Relaxed crystal structures

PtTi2O6 (P-31m), relaxed in r2SCAN+rVV10:
{"group": "P-31m", "cell": {"a": 5.194, "c": 4.462}, "sites": [["Pt", "1a", 0, 0, 0], ["Ti", "2c", "1/3", "2/3", 0], ["O", "6k", 0.3411, 0, 0.2195]]}

KPt2AlO6 (P-31m), relaxed in r2SCAN+rVV10:
{"group": "P-31m", "cell": {"a": 5.184, "c": 6.451}, "sites": [["Al", "1a", 0, 0, 0], ["K", "1b", 0, 0, 0.5], ["Pt", "2c", "1/3", "2/3", 0], ["O", "6k", 0.3205, 0, 0.153]]}

MgPtTeO6 (P312), relaxed in r2SCAN+rVV10:
{"group": "P312", "cell": {"a": 5.291, "c": 4.517}, "sites": [["Mg", "1b", 0, 0, 0.5], ["Pt", "1d", "1/3", "2/3", 0.5], ["Te", "1f", "2/3", "1/3", 0.5], ["O", "6l", 0.3504, 0.008, 0.7189]]}

KPt2AlO6 (C2/m), relaxed in r2SCAN+rVV10:
{"group": "C2/m", "cell": {"a": 5.215, "b": 8.997, "c": 6.432, "beta": 104.09}, "sites": [["Al", "2b", 0, 0.5, 0], ["Pt", "4g", 0, 0.167, 0], ["K", "2c", 0, 0, 0.5], ["O", "4i", 0.2248, 0, 0.1568], ["O", "8j", 0.2081, 0.3399, 0.1567]]}

NaPt2AlO6 (C2/m), relaxed in r2SCAN+rVV10:
{"group": "C2/m", "cell": {"a": 5.211, "b": 8.976, "c": 5.653, "beta": 106.57}, "sites": [["Al", "2b", 0, 0.5, 0], ["Pt", "4g", 0, 0.1675, 0], ["Na", "2c", 0, 0, 0.5], ["O", "4i", 0.2296, 0, 0.1827], ["O", "8j", 0.2173, 0.3416, 0.1805]]}

LiPt2AlO6 (C2/m), relaxed in r2SCAN+rVV10:
{"group": "C2/m", "cell": {"a": 5.214, "b": 8.961, "c": 5.021, "beta": 109.65}, "sites": [["Al", "2b", 0, 0.5, 0], ["Pt", "4g", 0, 0.1681, 0], ["Li", "2c", 0, 0, 0.5], ["O", "4i", 0.2352, 0, 0.2117], ["O", "8j", 0.2291, 0.3436, 0.2065]]}

NaPt2AlO6 (Cmcm), relaxed in r2SCAN+rVV10:
{"group": "Cmcm", "cell": {"a": 8.97, "b": 5.207, "c": 11.003}, "sites": [["Al", "4a", 0, 0, 0], ["Pt", "8e", 0.3325, 0, 0], ["Na", "4c", 0, 0.6528, 0.25], ["O", "8f", 0, 0.3271, 0.0902], ["O", "16h", 0.1583, 0.8385, 0.089]]}

PtSi2O6 (C2/m), relaxed in r2SCAN+rVV10:
{"group": "C2/m", "cell": {"a": 5.309, "b": 9.063, "c": 9.21, "beta": 92.72}, "sites": [["Pt", "4g", 0, 0.3381, 0], ["Si", "8j", 0.8391, 0.167, 0.2962], ["O", "8j", 0.8315, 0.17, 0.1165], ["O", "4i", 0.8734, 0.5, 0.1165], ["O", "4i", 0.8267, 0, 0.3538], ["O", "8j", 0.6019, 0.2588, 0.3519]]}

PtSi2O6 (P-1), relaxed in r2SCAN+rVV10:
{"group": "P-1", "cell": {"a": 5.305, "b": 5.26, "c": 9.251, "alpha": 84.44, "beta": 93.4, "gamma": 120.25}, "sites": [["Pt", "2i", 0.3383, 0.6767, -0.0001], ["Si", "2i", 0.9891, 0.2872, 0.2959], ["Si", "2i", 0.6549, 0.6191, 0.2962], ["O", "2i", 0.9959, 0.3227, 0.1164], ["O", "2i", 0.6538, 0.6401, 0.1165], ["O", "2i", 0.3674, 0.9816, 0.1166], ["O", "2i", 0.8204, 0.9443, 0.3526], ["O", "2i", 0.8261, 0.4472, 0.352], ["O", "2i", 0.323, 0.4413, 0.3527]]}

NaPt2AlO6 (C2/m), relaxed in r2SCAN+rVV10:
{"group": "C2/m", "cell": {"a": 13.088, "b": 3.031, "c": 14.8, "beta": 123.39}, "sites": [["Pt", "4i", 0.2996, 0, 0.1079], ["Al", "4i", 0.9024, 0, 0.3143], ["Pt", "4i", 0.6653, 0, 0.5196], ["Na", "4i", 0.095, 0, 0.2486], ["O", "4i", 0.1491, 0, 0.9503], ["O", "4i", 0.7564, 0, 0.1709], ["O", "4i", 0.451, 0, 0.2559], ["O", "4i", 0.054, 0, 0.4422], ["O", "4i", 0.7116, 0, 0.4067], ["O", "4i", 0.65, 0, 0.6452]]}

NaPt2AlO6 (C2), relaxed in r2SCAN+rVV10:
{"group": "C2", "cell": {"a": 5.19, "b": 9.01, "c": 5.7, "beta": 108.33}, "sites": [["Al", "2a", 0, 0.503, 0], ["Pt", "2a", 0, 0.1668, 0], ["Pt", "2a", 0, 0.8344, 0], ["Na", "2b", 0, 0.3266, 0.5], ["O", "4c", 0.2441, -0.0003, 0.1809], ["O", "4c", 0.221, 0.3398, 0.1809], ["O", "4c", 0.225, 0.6631, 0.1828]]}
